Relaxed crystal structures

BiSbTeSe2 (R3m), relaxed in rev-vdW-DF2:
{"group": "R3m", "cell": {"a": 4.201, "c": 29.385}, "sites": [["Bi", "3a", 0, 0, 0], ["Sb", "3a", 0, 0, 0.2062], ["Te", "3a", 0, 0, 0.8133], ["Se", "3a", 0, 0, 0.3871], ["Se", "3a", 0, 0, 0.6026]]}

Bi2SeS2 (R-3m), relaxed in rev-vdW-DF2:
{"group": "R-3m", "cell": {"a": 4.087, "c": 28.202}, "sites": [["Bi", "6c", 0, 0, 0.4036], ["Se", "3a", 0, 0, 0], ["S", "6c", 0, 0, 0.2127]]}

Bi2SeS2 (Pnma), relaxed in rev-vdW-DF2:
{"group": "Pnma", "cell": {"a": 11.538, "b": 4.047, "c": 11.178}, "sites": [["Bi", "4c", 0.5064, 0.25, 0.1703], ["Bi", "4c", 0.6601, 0.75, 0.4719], ["S", "4c", 0.619, 0.75, 0.057], ["Se", "4c", 0.7229, 0.25, 0.3021], ["S", "4c", 0.4539, 0.75, 0.37]]}

Bi2SeS2 (Pnma), relaxed in rev-vdW-DF2:
{"group": "Pnma", "cell": {"a": 10.711, "b": 4.077, "c": 12.685}, "sites": [["Bi", "4c", 0.1726, 0.25, 0.5346], ["Bi", "4c", 0.4815, 0.75, 0.6479], ["S", "4c", 0.0388, 0.75, 0.6207], ["Se", "4c", 0.3169, 0.25, 0.7229], ["S", "4c", 0.3585, 0.75, 0.4623]]}

BiAsSe3 (R3m), relaxed in rev-vdW-DF2:
{"group": "R3m", "cell": {"a": 3.985, "c": 28.299}, "sites": [["Bi", "3a", 0, 0, 0], ["As", "3a", 0, 0, 0.202], ["Se", "3a", 0, 0, 0.3929], ["Se", "3a", 0, 0, 0.5952], ["Se", "3a", 0, 0, 0.8199]]}

BiAsSe3 (Pnma), relaxed in rev-vdW-DF2:
{"group": "Pnma", "cell": {"a": 12.547, "b": 3.925, "c": 10.788}, "sites": [["As", "4c", 0.5527, 0.25, 0.1675], ["Bi", "4c", 0.6485, 0.75, 0.4754], ["Se", "4c", 0.6246, 0.75, 0.0363], ["Se", "4c", 0.7182, 0.25, 0.295], ["Se", "4c", 0.4574, 0.75, 0.3481]]}
